Relaxed structures from a DFT study of interstitial H in a stack of monoclinic HfO2(010) between W(110) electrodes

They can include metastable forms and reference structures, such as a clean host or a free molecule. Learned potentials proposed many of the starting structures, and made any amorphous part.

A periodic cell (HHf56O112W75), relaxed in r2SCAN:
244
Lattice="10.59 0 0 -1.6816 10.0883 0 0.0803 -0.7164 30.0287" pbc="T T T"
W 5.749 4.882 -0.001
W 0.768 6.166 0.044
W 6.133 7.557 0.02
W 5.549 2.245 0.086
W 8.514 5.523 0.139
W 3.32 6.867 0.088
W 3.208 4.238 0.158
W 4.099 0.461 2.164
W 6.832 1.142 2.15
W 9.543 1.812 2.15
W 1.654 2.474 2.186
W 4.363 3.156 2.236
W 7.085 3.836 2.235
W 9.809 4.487 2.205
W 1.902 5.164 2.248
W 7.349 6.527 2.22
W -0.532 7.193 2.223
W 2.178 7.874 2.231
W 4.888 8.553 2.18
W 7.621 9.21 2.176
W -0.27 9.883 2.165
W 4.661 5.852 2.265
W 8.069 0.134 4.398
W 0.185 0.81 4.424
W 2.885 1.479 4.434
W 5.606 2.142 4.424
W 8.32 2.82 4.416
W 5.867 4.844 4.446
W 6.129 7.541 4.43
W 8.837 8.204 4.431
W 0.935 8.888 4.439
W 3.662 9.554 4.418
W 0.433 3.488 4.455
W 3.145 4.165 4.478
W 8.582 5.515 4.459
W 0.691 6.195 4.468
W 3.403 6.865 4.461
W 6.824 1.142 6.619
W 9.563 1.793 6.637
W 4.923 8.56 6.639
W 7.592 9.193 6.647
W 4.11 0.477 6.652
W 1.657 2.494 6.744
W 4.372 3.17 6.69
W 7.099 3.832 6.664
W -0.753 4.519 6.704
W 1.892 5.158 6.713
W 4.657 5.866 6.66
W 7.378 6.522 6.685
W -0.541 7.179 6.711
W 2.175 7.87 6.669
W -0.278 9.875 6.68
W 8.349 2.853 8.714
W 3.344 6.892 8.729
W 0.04 0.771 8.828
W 3.212 4.223 8.85
W 3.655 9.566 8.794
W 8.042 0.178 8.905
W 2.948 1.495 8.915
W 5.633 2.13 8.882
W 5.909 4.873 8.885
W 6.087 7.52 8.876
W 0.86 8.906 8.88
W 8.585 5.437 9.003
W 0.659 6.204 8.988
W 8.794 8.199 8.987
W 0.475 3.486 9.123
O 2.305 3.034 10.304
O 2.562 0.111 10.611
O 0.076 1.861 10.569
O 4.509 4.778 10.562
H 8.972 7.975 10.77
O 3.593 9.587 10.816
O 7.907 0.107 10.869
O 5.496 7.542 10.867
O 5.898 2.373 11.01
Hf 7.827 3.464 11.521
Hf 7.23 8.553 11.486
Hf 1.968 8.659 11.544
Hf 3.974 2.945 11.58
Hf 0.171 5.739 11.936
Hf 1.002 0.772 11.967
Hf 5.435 5.914 12.027
Hf 6.339 0.585 12.125
O 1.848 6.865 12.521
O 2.664 1.791 12.678
O 7.159 6.865 12.677
O 7.93 1.865 12.751
O 9.229 4.431 12.764
O 8.508 9.54 12.889
O 4.007 4.422 13.046
O 6.613 4.411 12.998
O 1.247 4.513 13.126
O 0.572 9.383 13.088
O 3.182 9.494 13.202
O 5.152 1.94 13.304
O -0.786 6.881 13.325
O 5.862 9.398 13.254
O 0.087 1.828 13.461
O 4.447 6.888 13.464
Hf 8.959 0.747 14.145
Hf 2.722 5.785 14.077
Hf 8.112 5.777 14.065
Hf 3.582 0.732 14.194
Hf -0.746 8.549 14.537
Hf 0.112 3.525 14.561
Hf 5.353 3.571 14.613
Hf 4.518 8.568 14.654
O 8.954 2.489 15.225
O 2.754 7.507 15.239
O 8.108 7.515 15.183
O 3.66 2.48 15.284
O 6.81 4.912 15.546
O 2.329 -0.137 15.617
O 10.305 -0.137 15.635
O 1.531 4.914 15.624
O 9.467 4.933 15.602
O 4.982 -0.116 15.741
O 7.661 -0.108 15.668
O 4.156 4.934 15.687
O 1.001 2.481 16.046
O 6.3 2.451 16.005
O 0.143 7.508 16.028
O 5.454 7.511 16.083
Hf 8.02 3.526 16.696
Hf 7.201 8.564 16.711
Hf 2.726 3.541 16.75
Hf 1.878 8.565 16.751
Hf 0.145 5.775 17.143
Hf 0.978 0.743 17.161
Hf 6.291 0.74 17.184
Hf 5.435 5.79 17.181
O 2.709 1.785 17.822
O 8.016 1.806 17.814
O 1.871 6.834 17.834
O 7.195 6.82 17.799
O 9.306 4.4 18.15
O 4.002 4.409 18.214
O 6.649 4.384 18.236
O 3.171 9.432 18.227
O 8.469 9.441 18.169
O 1.356 4.397 18.278
O 0.516 9.435 18.262
O 5.826 9.431 18.273
O 0.072 1.794 18.641
O 5.365 1.805 18.643
O -0.75 6.823 18.637
O 4.531 6.836 18.657
Hf 8.922 0.741 19.311
Hf 3.634 0.755 19.321
Hf 2.785 5.798 19.338
Hf 8.09 5.767 19.3
Hf -0.746 8.548 19.745
Hf 0.074 3.524 19.756
Hf 5.362 3.54 19.754
Hf 4.544 8.581 19.77
O 3.622 2.498 20.395
O 8.913 2.488 20.381
O 2.814 7.519 20.448
O 8.11 7.498 20.388
O 6.792 4.917 20.744
O 2.361 -0.139 20.769
O 7.642 -0.13 20.765
O 10.292 -0.14 20.842
O 1.501 4.934 20.791
O 4.996 -0.117 20.881
O 4.147 4.913 20.907
O 9.442 4.913 20.874
O 0.989 2.477 21.216
O 6.263 2.467 21.22
O 0.171 7.518 21.238
O 5.477 7.487 21.209
Hf 2.704 3.543 21.923
Hf 7.98 3.531 21.889
Hf 7.19 8.548 21.875
Hf 1.894 8.594 21.927
Hf 1.003 0.718 22.31
Hf 6.245 0.776 22.371
Hf 0.144 5.789 22.363
Hf 5.412 5.801 22.383
O 2.733 1.797 22.948
O 8.011 1.774 22.956
O 7.17 6.848 23.056
O 1.865 6.888 23.088
O 5.813 9.362 23.315
O 1.334 4.389 23.444
O 6.6 4.361 23.353
O 9.269 4.367 23.399
O 8.51 9.349 23.371
O 0.536 9.454 23.437
O 3.176 9.466 23.402
O 3.941 4.449 23.458
O 0.098 1.745 23.768
O -0.719 6.831 23.848
O 5.348 1.872 23.872
O 4.483 6.862 23.851
Hf 8.907 0.629 24.365
Hf 3.585 0.815 24.53
Hf 8.099 5.742 24.465
Hf 2.745 5.808 24.544
Hf -0.008 3.429 24.938
Hf 4.561 8.662 24.912
Hf 5.278 3.597 25
Hf -0.646 8.602 25.014
O 7.375 0.142 25.618
O 9.078 2.173 25.623
O 3.474 2.555 25.648
O 6.683 5.003 25.731
O 2.381 -0.106 25.927
O 4.948 -0.026 25.938
O 1.313 4.958 25.922
O 8.604 7.181 25.91
O 3.092 7.415 25.952
O 10.13 -0.392 26.085
O 9.26 4.632 26.127
O 3.957 4.95 26.226
O 5.845 7.607 26.292
O 0.541 7.585 26.411
O 0.851 2.413 26.508
O 6.135 2.676 26.599
Hf 2.442 3.611 27.094
Hf 1.98 8.906 27.163
Hf -0.208 5.961 27.314
Hf 6.418 0.758 27.38
Hf 9.934 1.25 27.382
Hf 7.504 4.091 27.366
Hf 7.502 8.095 27.365
Hf 4.519 6.586 27.488
O 8.242 -0.268 27.906
O 8.212 2.185 27.914
O 4.012 8.738 27.884
O 8.525 5.979 28.237
O 0.61 4.338 28.336
O 6.005 5.286 28.258
O 4.505 0.855 28.418
O 2.334 2.406 28.762
W 8.163 -0.596 29.938
W 3.002 0.702 29.871
W 8.372 2.198 29.943
W 3.729 8.706 29.888
W 0.321 -0.01 29.969
W 0.524 2.703 29.951
W 8.95 7.439 29.96
W 1.022 8.148 29.971

A periodic cell (HHf56O112W75), relaxed in r2SCAN:
244
Lattice="10.59 0 0 -1.6816 10.0883 0 0.0803 -0.7164 30.0287" pbc="T T T"
W 5.751 4.879 -0.001
W 0.77 6.164 0.044
W 6.134 7.555 0.019
W 5.55 2.242 0.086
W 8.516 5.52 0.139
W 3.322 6.863 0.087
W 3.21 4.235 0.157
W 6.834 1.139 2.15
W 9.545 1.809 2.15
W 4.101 0.458 2.163
W 1.656 2.47 2.185
W 4.365 3.153 2.236
W 7.086 3.832 2.234
W 9.811 4.484 2.205
W 1.904 5.161 2.248
W 7.351 6.523 2.219
W -0.53 7.189 2.223
W 2.18 7.871 2.231
W 4.89 8.55 2.18
W 7.623 9.207 2.176
W -0.268 9.88 2.164
W 4.663 5.849 2.264
W 8.071 0.131 4.397
W 0.187 0.806 4.423
W 2.887 1.476 4.434
W 5.608 2.138 4.423
W 8.322 2.817 4.415
W 5.869 4.841 4.446
W 6.131 7.538 4.43
W 8.839 8.201 4.431
W 0.937 8.884 4.438
W 3.664 9.55 4.418
W 0.435 3.484 4.454
W 3.147 4.162 4.478
W 8.584 5.511 4.458
W 0.693 6.192 4.468
W 3.405 6.862 4.46
W 6.826 1.139 6.619
W 9.565 1.79 6.636
W 4.925 8.557 6.639
W 7.594 9.19 6.646
W 4.112 0.474 6.651
W 1.659 2.491 6.743
W 4.374 3.166 6.689
W 7.101 3.829 6.664
W -0.751 4.515 6.703
W 1.895 5.154 6.712
W 4.659 5.863 6.66
W 7.381 6.518 6.685
W -0.539 7.175 6.71
W 2.177 7.867 6.669
W -0.276 9.872 6.678
W 8.351 2.85 8.713
W 3.347 6.889 8.729
W 0.042 0.77 8.822
W 3.213 4.221 8.849
W 3.657 9.563 8.795
W 8.043 0.175 8.905
W 2.95 1.492 8.915
W 5.633 2.127 8.882
W 5.911 4.87 8.884
W 6.092 7.517 8.877
W 0.862 8.903 8.877
W 8.587 5.435 9.004
W 0.661 6.201 8.988
W 8.794 8.196 8.986
W 0.477 3.484 9.122
O 2.306 3.032 10.303
O 2.556 0.107 10.609
O 0.077 1.855 10.567
O 4.511 4.777 10.561
H 9 8.05 10.776
O 3.594 9.581 10.816
O 7.909 0.104 10.869
O 5.498 7.541 10.866
O 5.898 2.373 11.009
Hf 7.825 3.465 11.519
Hf 7.233 8.551 11.487
Hf 1.966 8.66 11.546
Hf 3.974 2.945 11.58
Hf 0.167 5.741 11.935
Hf 1.001 0.774 11.97
Hf 5.433 5.915 12.028
Hf 6.339 0.585 12.123
O 1.846 6.867 12.52
O 2.664 1.791 12.678
O 7.929 1.865 12.749
O 7.156 6.866 12.678
O 9.227 4.432 12.764
O 8.506 9.542 12.892
O 4.005 4.424 13.045
O 6.611 4.412 12.998
O 1.244 4.515 13.126
O 0.571 9.384 13.089
O 3.18 9.495 13.201
O 5.152 1.942 13.303
O -0.788 6.883 13.325
O 5.86 9.399 13.255
O 0.086 1.83 13.461
O 4.445 6.89 13.463
Hf 8.957 0.749 14.145
Hf 2.72 5.787 14.077
Hf 8.11 5.778 14.066
Hf 3.582 0.733 14.195
Hf -0.748 8.551 14.538
Hf 0.11 3.528 14.561
Hf 5.352 3.572 14.613
Hf 4.516 8.57 14.654
O 8.952 2.492 15.225
O 2.752 7.509 15.239
O 8.106 7.516 15.184
O 3.659 2.482 15.284
O 6.808 4.914 15.547
O 2.327 -0.135 15.617
O 10.303 -0.136 15.636
O 1.529 4.916 15.624
O 9.465 4.935 15.603
O 4.98 -0.114 15.741
O 7.659 -0.106 15.668
O 4.155 4.936 15.687
O 1 2.483 16.047
O 6.298 2.453 16.006
O 0.141 7.51 16.029
O 5.453 7.513 16.083
Hf 2.725 3.542 16.75
Hf 8.019 3.527 16.697
Hf 7.2 8.566 16.712
Hf 1.877 8.567 16.751
Hf 0.144 5.777 17.143
Hf 0.976 0.745 17.162
Hf 6.29 0.742 17.184
Hf 5.433 5.792 17.181
O 2.707 1.787 17.822
O 8.015 1.808 17.814
O 1.87 6.836 17.835
O 7.194 6.822 17.8
O 4 4.411 18.214
O 6.648 4.386 18.237
O 9.304 4.402 18.15
O 3.17 9.434 18.227
O 8.468 9.443 18.17
O 1.355 4.399 18.279
O 0.515 9.437 18.262
O 5.825 9.433 18.273
O 0.071 1.796 18.641
O 5.364 1.807 18.643
O -0.752 6.825 18.637
O 4.529 6.838 18.658
Hf 8.921 0.743 19.311
Hf 3.633 0.757 19.321
Hf 2.784 5.799 19.339
Hf 8.089 5.769 19.3
Hf -0.748 8.55 19.745
Hf 0.073 3.526 19.756
Hf 5.361 3.541 19.754
Hf 4.543 8.582 19.77
O 3.62 2.5 20.395
O 8.912 2.49 20.381
O 2.813 7.52 20.448
O 8.11 7.5 20.388
O 6.791 4.919 20.745
O 2.36 -0.137 20.769
O 7.641 -0.128 20.765
O 10.291 -0.138 20.842
O 1.501 4.936 20.791
O 4.995 -0.115 20.881
O 4.146 4.915 20.907
O 9.441 4.915 20.875
O 0.988 2.479 21.216
O 6.262 2.469 21.22
O 0.171 7.52 21.238
O 5.477 7.489 21.209
Hf 2.703 3.545 21.923
Hf 7.98 3.533 21.889
Hf 1.893 8.596 21.927
Hf 7.19 8.55 21.875
Hf 1.003 0.719 22.31
Hf 6.244 0.778 22.371
Hf 0.143 5.791 22.363
Hf 5.411 5.802 22.384
O 2.732 1.798 22.949
O 8.01 1.775 22.957
O 7.17 6.85 23.056
O 1.864 6.889 23.088
O 5.812 9.364 23.315
O 1.333 4.391 23.444
O 6.6 4.363 23.354
O 9.269 4.369 23.399
O 8.51 9.351 23.371
O 0.535 9.456 23.438
O 3.175 9.467 23.402
O 3.941 4.451 23.458
O 0.098 1.747 23.768
O -0.72 6.833 23.848
O 5.347 1.874 23.873
O 4.483 6.864 23.851
Hf 8.907 0.631 24.366
Hf 3.584 0.817 24.531
Hf 8.099 5.744 24.465
Hf 2.745 5.81 24.544
Hf -0.008 3.43 24.938
Hf 4.561 8.664 24.912
Hf 5.278 3.599 25
Hf -0.646 8.604 25.014
O 7.375 0.144 25.618
O 9.078 2.175 25.623
O 3.474 2.556 25.649
O 6.684 5.004 25.732
O 2.381 -0.105 25.927
O 4.949 -0.025 25.938
O 1.313 4.96 25.923
O 8.604 7.182 25.91
O 3.093 7.417 25.952
O 10.13 -0.391 26.085
O 9.26 4.634 26.127
O 3.957 4.951 26.226
O 5.846 7.609 26.291
O 0.541 7.586 26.411
O 0.851 2.414 26.508
O 6.136 2.677 26.598
Hf 2.442 3.612 27.095
Hf 1.981 8.908 27.164
Hf -0.207 5.962 27.315
Hf 6.418 0.759 27.38
Hf 9.935 1.25 27.382
Hf 7.505 4.091 27.365
Hf 7.503 8.096 27.365
Hf 4.521 6.587 27.488
O 8.242 -0.268 27.906
O 8.213 2.185 27.914
O 4.013 8.738 27.884
O 8.526 5.978 28.237
O 0.612 4.337 28.335
O 6.006 5.286 28.259
O 4.505 0.854 28.417
O 2.335 2.404 28.761
W 8.164 -0.598 29.937
W 3.004 0.699 29.87
W 8.373 2.196 29.943
W 3.731 8.703 29.887
W 0.322 -0.012 29.968
W 0.526 2.7 29.951
W 8.952 7.436 29.96
W 1.024 8.145 29.971

A periodic cell (HHf56O112W75), relaxed in r2SCAN:
244
Lattice="10.59 0 0 -1.6816 10.0883 0 0.0803 -0.7164 30.0287" pbc="T T T"
W 5.756 4.886 0.003
W 0.773 6.172 0.047
W 6.138 7.561 0.023
W 5.554 2.25 0.089
W 8.521 5.53 0.139
W 3.328 6.872 0.093
W 3.214 4.242 0.16
W 4.106 0.467 2.169
W 6.84 1.147 2.153
W 9.55 1.819 2.153
W 1.66 2.479 2.189
W 4.37 3.162 2.239
W 7.092 3.841 2.237
W 9.814 4.494 2.208
W 7.356 6.532 2.221
W -0.526 7.2 2.227
W 2.184 7.88 2.233
W 4.896 8.559 2.182
W 7.629 9.216 2.18
W -0.263 9.888 2.169
W 1.908 5.17 2.25
W 4.666 5.858 2.268
W 8.076 0.141 4.4
W 0.192 0.816 4.431
W 2.892 1.484 4.436
W 5.615 2.151 4.43
W 8.328 2.825 4.422
W 5.874 4.85 4.448
W 6.137 7.548 4.432
W 8.843 8.211 4.437
W 0.94 8.894 4.445
W 3.669 9.562 4.417
W 0.441 3.493 4.457
W 3.15 4.17 4.481
W 8.591 5.52 4.463
W 0.697 6.201 4.471
W 3.408 6.871 4.46
W 6.834 1.15 6.622
W 9.571 1.801 6.645
W 4.925 8.568 6.628
W 4.117 0.485 6.656
W 1.662 2.499 6.75
W 4.377 3.173 6.69
W 7.115 3.843 6.676
W -0.746 4.524 6.706
W 1.902 5.165 6.712
W 4.661 5.87 6.655
W 7.382 6.524 6.686
W -0.539 7.184 6.722
W 2.183 7.88 6.672
W 7.604 9.201 6.658
W -0.271 9.882 6.69
W 8.362 2.864 8.72
W 3.356 6.895 8.737
W 6.063 7.537 8.838
W 3.668 9.573 8.791
W 8.049 0.17 8.906
W 0.051 0.767 8.857
W 2.956 1.499 8.921
W 5.649 2.136 8.891
W 3.222 4.227 8.854
W 5.903 4.876 8.875
W 0.863 8.918 8.894
W 0.69 6.207 8.959
W 8.813 8.188 8.996
W 0.478 3.502 9.116
W 8.577 5.473 9.07
O 2.307 3.043 10.301
H 8.597 7.035 10.458
O 2.609 0.142 10.62
O 0.074 1.879 10.57
O 4.518 4.776 10.566
O 5.542 7.524 10.847
O 3.612 9.545 10.815
O 7.936 0.086 10.874
O 5.892 2.369 11.012
Hf 7.816 3.468 11.522
Hf 7.268 8.534 11.46
Hf 3.968 2.94 11.589
Hf 1.965 8.654 11.552
Hf 0.994 0.746 11.949
Hf 0.141 5.721 11.928
Hf 5.435 5.916 12.031
Hf 6.346 0.573 12.112
O 1.832 6.85 12.499
O 2.655 1.786 12.676
O 7.929 1.858 12.743
O 7.155 6.865 12.688
O 9.224 4.41 12.789
O 8.51 9.513 12.886
O 3.998 4.418 13.047
O 6.603 4.411 13
O 1.231 4.508 13.115
O 0.571 9.376 13.086
O 3.178 9.495 13.196
O 5.15 1.935 13.3
O -0.794 6.873 13.315
O 5.859 9.393 13.254
O 4.428 6.893 13.447
O 0.082 1.806 13.454
Hf 8.953 0.737 14.136
Hf 2.708 5.781 14.066
Hf 8.105 5.768 14.072
Hf 3.575 0.73 14.188
Hf 0.101 3.51 14.548
Hf -0.751 8.543 14.535
Hf 5.346 3.563 14.614
Hf 4.513 8.566 14.65
O 8.946 2.477 15.222
O 2.745 7.503 15.229
O 8.109 7.504 15.19
O 3.655 2.474 15.283
O 6.804 4.904 15.548
O 2.323 -0.144 15.614
O 10.3 -0.147 15.632
O 1.523 4.905 15.613
O 9.461 4.921 15.603
O 4.977 -0.123 15.739
O 7.655 -0.115 15.668
O 4.149 4.93 15.684
O 6.294 2.444 16.005
O 0.995 2.473 16.041
O 0.14 7.499 16.023
O 5.45 7.503 16.074
Hf 2.719 3.536 16.744
Hf 8.017 3.516 16.694
Hf 1.873 8.559 16.746
Hf 7.196 8.558 16.709
Hf 0.139 5.767 17.138
Hf 0.972 0.738 17.157
Hf 6.286 0.733 17.182
Hf 5.429 5.784 17.177
O 2.703 1.78 17.819
O 8.012 1.798 17.813
O 1.868 6.827 17.829
O 7.187 6.815 17.799
O 3.996 4.403 18.211
O 6.644 4.378 18.235
O 9.3 4.394 18.15
O 3.166 9.426 18.224
O 8.464 9.435 18.167
O 1.35 4.391 18.274
O 0.511 9.429 18.258
O 5.821 9.425 18.273
O 0.068 1.788 18.639
O 5.361 1.799 18.642
O -0.755 6.817 18.633
O 4.525 6.831 18.655
Hf 8.918 0.736 19.308
Hf 3.629 0.751 19.316
Hf 2.78 5.792 19.334
Hf 8.085 5.762 19.296
Hf -0.751 8.542 19.741
Hf 0.069 3.519 19.753
Hf 5.358 3.534 19.751
Hf 4.539 8.575 19.767
O 3.617 2.493 20.392
O 8.909 2.482 20.38
O 2.809 7.513 20.445
O 8.107 7.493 20.386
O 6.788 4.912 20.743
O 2.356 -0.144 20.766
O 7.638 -0.134 20.764
O 10.289 -0.145 20.841
O 1.498 4.928 20.788
O 4.992 -0.122 20.88
O 4.143 4.908 20.905
O 9.438 4.908 20.874
O 0.985 2.473 21.215
O 6.26 2.463 21.218
O 0.168 7.513 21.235
O 5.473 7.484 21.208
Hf 2.701 3.538 21.92
Hf 7.977 3.527 21.887
Hf 7.187 8.544 21.872
Hf 1.891 8.59 21.923
Hf 1 0.714 22.308
Hf 6.243 0.771 22.368
Hf 0.142 5.784 22.36
Hf 5.409 5.796 22.38
O 2.731 1.792 22.947
O 8.008 1.769 22.955
O 7.168 6.843 23.052
O 1.864 6.883 23.085
O 5.811 9.358 23.314
O 1.331 4.385 23.442
O 6.597 4.357 23.352
O 9.267 4.362 23.4
O 8.508 9.345 23.37
O 0.534 9.45 23.435
O 3.173 9.461 23.401
O 3.939 4.445 23.457
O 0.098 1.741 23.769
O -0.719 6.826 23.846
O 5.347 1.868 23.872
O 4.482 6.858 23.852
Hf 8.905 0.626 24.364
Hf 3.583 0.811 24.528
Hf 8.096 5.74 24.462
Hf 2.743 5.805 24.541
Hf -0.011 3.426 24.937
Hf 4.559 8.659 24.91
Hf 5.278 3.594 24.997
Hf -0.65 8.598 25.01
O 7.373 0.139 25.618
O 9.077 2.171 25.623
O 3.474 2.551 25.647
O 6.683 5 25.73
O 2.38 -0.111 25.925
O 4.947 -0.029 25.938
O 1.313 4.955 25.921
O 8.593 7.184 25.896
O 3.089 7.412 25.953
O 10.13 -0.394 26.086
O 9.259 4.632 26.133
O 3.957 4.947 26.227
O 5.842 7.606 26.294
O 0.535 7.581 26.413
O 0.85 2.411 26.51
O 6.136 2.675 26.599
Hf 2.444 3.608 27.091
Hf 1.978 8.902 27.161
Hf -0.204 5.955 27.32
Hf 6.419 0.756 27.38
Hf 9.934 1.248 27.383
Hf 7.502 4.09 27.366
Hf 7.502 8.092 27.361
Hf 4.518 6.584 27.489
O 8.244 -0.269 27.907
O 8.213 2.185 27.915
O 4.012 8.736 27.884
O 8.525 6.004 28.232
O 0.623 4.337 28.337
O 6.009 5.292 28.259
O 4.512 0.859 28.422
O 2.342 2.408 28.763
W 8.17 -0.592 29.939
W 3.009 0.707 29.874
W 8.378 2.204 29.944
W 3.734 8.711 29.888
W 0.326 -0.003 29.974
W 0.529 2.712 29.953
W 8.957 7.446 29.963
W 1.028 8.153 29.975

A periodic cell (HHf56O112W75), relaxed in r2SCAN:
244
Lattice="10.59 0 0 -1.6816 10.0883 0 0.0803 -0.7164 30.0287" pbc="T T T"
W 5.772 4.897 0.002
W 0.789 6.18 0.045
W 6.152 7.571 0.022
W 5.57 2.262 0.09
W 8.537 5.54 0.134
W 3.345 6.882 0.094
W 3.231 4.251 0.159
W 4.125 0.479 2.168
W 6.86 1.158 2.151
W 9.569 1.828 2.152
W 1.68 2.49 2.188
W 4.389 3.172 2.238
W 7.112 3.851 2.235
W 9.833 4.503 2.207
W 1.926 5.179 2.249
W 7.374 6.542 2.219
W -0.507 7.209 2.225
W 2.203 7.891 2.232
W 4.915 8.572 2.18
W 7.648 9.226 2.178
W -0.244 9.898 2.167
W 4.685 5.868 2.267
W 8.097 0.153 4.398
W 0.213 0.828 4.428
W 2.914 1.496 4.434
W 5.637 2.163 4.43
W 8.35 2.838 4.421
W 5.896 4.861 4.447
W 6.157 7.561 4.428
W 8.865 8.222 4.431
W 0.963 8.905 4.442
W 3.69 9.575 4.417
W 0.462 3.505 4.455
W 3.171 4.182 4.482
W 8.611 5.53 4.459
W 0.72 6.212 4.467
W 3.429 6.885 4.456
W 6.858 1.165 6.623
W 9.596 1.807 6.646
W 4.948 8.585 6.624
W 4.142 0.501 6.654
W 4.4 3.187 6.687
W 7.136 3.854 6.676
W -0.719 4.533 6.702
W 1.931 5.178 6.71
W 4.684 5.885 6.655
W 7.406 6.536 6.674
W -0.514 7.188 6.718
W 2.209 7.89 6.673
W 7.631 9.215 6.65
W -0.242 9.897 6.678
W 1.686 2.51 6.753
W 8.395 2.869 8.715
W 3.385 6.907 8.735
W 6.115 7.558 8.81
W 3.699 9.589 8.789
W 8.068 0.168 8.917
W 0.073 0.766 8.86
W 2.987 1.508 8.921
W 5.673 2.146 8.907
W 3.247 4.25 8.856
W 5.902 4.863 8.857
W 0.885 8.938 8.877
W 0.679 6.238 8.976
W 8.835 8.198 8.962
W 0.504 3.508 9.101
W 8.632 5.493 9.098
O 2.324 3.063 10.29
H 7.167 5.221 10.388
O 2.621 0.143 10.622
O 0.107 1.887 10.559
O 4.544 4.768 10.587
O 5.588 7.457 10.808
O 3.63 9.454 10.815
O 7.954 0.032 10.886
O 5.891 2.363 11.022
Hf 7.308 8.481 11.43
Hf 7.804 3.45 11.52
Hf 3.965 2.939 11.598
Hf 1.945 8.64 11.558
Hf 0.084 5.71 11.919
Hf 0.983 0.736 11.95
Hf 6.34 0.547 12.086
Hf 5.401 5.928 12.079
O 1.783 6.842 12.499
O 2.64 1.787 12.674
O 7.933 1.84 12.717
O 7.122 6.865 12.721
O 9.207 4.385 12.821
O 8.494 9.494 12.882
O 6.578 4.405 12.993
O 3.971 4.419 13.059
O 1.202 4.5 13.113
O 0.551 9.371 13.085
O 3.152 9.498 13.187
O 5.139 1.928 13.299
O -0.824 6.863 13.32
O 5.819 9.406 13.278
O 4.371 6.911 13.434
O 0.067 1.789 13.454
Hf 8.932 0.721 14.132
Hf 2.664 5.776 14.064
Hf 8.088 5.756 14.084
Hf 3.556 0.727 14.184
Hf 0.076 3.501 14.539
Hf -0.772 8.536 14.537
Hf 5.326 3.551 14.618
Hf 4.485 8.575 14.659
O 8.919 2.465 15.215
O 2.717 7.501 15.23
O 8.097 7.492 15.204
O 3.637 2.468 15.282
O 6.783 4.894 15.549
O 10.281 -0.155 15.63
O 2.305 -0.15 15.611
O 1.499 4.9 15.614
O 9.441 4.91 15.612
O 4.957 -0.124 15.74
O 7.639 -0.12 15.683
O 4.128 4.925 15.685
O 6.275 2.438 16.012
O 0.975 2.468 16.041
O 0.121 7.493 16.025
O 5.432 7.493 16.065
Hf 2.699 3.532 16.744
Hf 8.001 3.506 16.696
Hf 1.852 8.554 16.748
Hf 7.179 8.551 16.711
Hf 0.121 5.76 17.14
Hf 0.956 0.734 17.154
Hf 6.271 0.726 17.187
Hf 5.409 5.777 17.177
O 2.688 1.775 17.817
O 7.997 1.793 17.817
O 1.849 6.822 17.832
O 7.165 6.81 17.804
O 3.98 4.398 18.212
O 6.628 4.372 18.234
O 9.283 4.387 18.154
O 3.15 9.422 18.224
O 8.449 9.431 18.167
O 1.334 4.386 18.274
O 0.495 9.426 18.259
O 5.806 9.418 18.278
O 0.055 1.783 18.64
O 5.347 1.794 18.646
O -0.772 6.813 18.633
O 4.508 6.828 18.652
Hf 3.615 0.748 19.316
Hf 8.906 0.73 19.311
Hf 2.766 5.789 19.333
Hf 8.069 5.758 19.296
Hf -0.763 8.537 19.742
Hf 0.056 3.513 19.755
Hf 5.345 3.53 19.752
Hf 4.527 8.57 19.77
O 3.605 2.49 20.392
O 8.899 2.477 20.382
O 2.798 7.508 20.446
O 8.096 7.489 20.387
O 6.777 4.908 20.744
O 2.347 -0.148 20.767
O 7.628 -0.137 20.767
O 10.28 -0.149 20.842
O 1.487 4.924 20.788
O 4.982 -0.126 20.881
O 4.132 4.904 20.906
O 9.427 4.904 20.876
O 0.976 2.469 21.215
O 6.251 2.46 21.219
O 0.16 7.509 21.234
O 5.464 7.48 21.208
Hf 2.693 3.536 21.921
Hf 7.969 3.524 21.888
Hf 7.179 8.541 21.873
Hf 1.883 8.588 21.924
Hf 0.994 0.71 22.307
Hf 6.237 0.767 22.367
Hf 0.135 5.78 22.358
Hf 5.401 5.792 22.38
O 2.726 1.79 22.947
O 8.003 1.767 22.956
O 7.162 6.84 23.051
O 1.858 6.881 23.085
O 5.806 9.356 23.316
O 1.326 4.383 23.442
O 6.591 4.354 23.352
O 9.261 4.359 23.401
O 8.503 9.343 23.37
O 0.529 9.448 23.435
O 3.169 9.458 23.402
O 3.934 4.442 23.457
O 0.094 1.74 23.769
O -0.723 6.825 23.843
O 5.344 1.865 23.873
O 4.479 6.857 23.852
Hf 8.903 0.626 24.364
Hf 3.581 0.809 24.528
Hf 8.093 5.741 24.461
Hf 2.741 5.804 24.54
Hf -0.012 3.425 24.938
Hf 4.557 8.659 24.911
Hf 5.278 3.592 24.997
Hf -0.652 8.596 25.009
O 7.373 0.137 25.618
O 9.077 2.17 25.624
O 3.475 2.549 25.647
O 6.684 4.998 25.729
O 2.38 -0.115 25.926
O 4.946 -0.03 25.94
O 1.314 4.953 25.918
O 8.589 7.185 25.892
O 3.09 7.41 25.954
O 10.132 -0.394 26.085
O 9.262 4.632 26.137
O 3.959 4.946 26.227
O 5.844 7.607 26.293
O 0.535 7.577 26.409
O 0.853 2.411 26.509
O 6.141 2.674 26.598
Hf 2.448 3.609 27.089
Hf 1.979 8.896 27.158
Hf -0.197 5.953 27.323
Hf 6.424 0.757 27.379
Hf 9.939 1.247 27.383
Hf 7.506 4.09 27.364
Hf 7.505 8.091 27.36
Hf 4.523 6.583 27.488
O 8.251 -0.266 27.905
O 8.219 2.188 27.916
O 4.018 8.738 27.881
O 8.532 6.016 28.23
O 0.64 4.338 28.336
O 6.018 5.297 28.256
O 4.528 0.866 28.429
O 2.358 2.414 28.764
W 8.184 -0.583 29.937
W 3.023 0.716 29.875
W 8.396 2.215 29.943
W 0.542 2.722 29.95
W 3.747 8.72 29.884
W 0.34 0.008 29.973
W 8.973 7.456 29.962
W 1.043 8.161 29.976
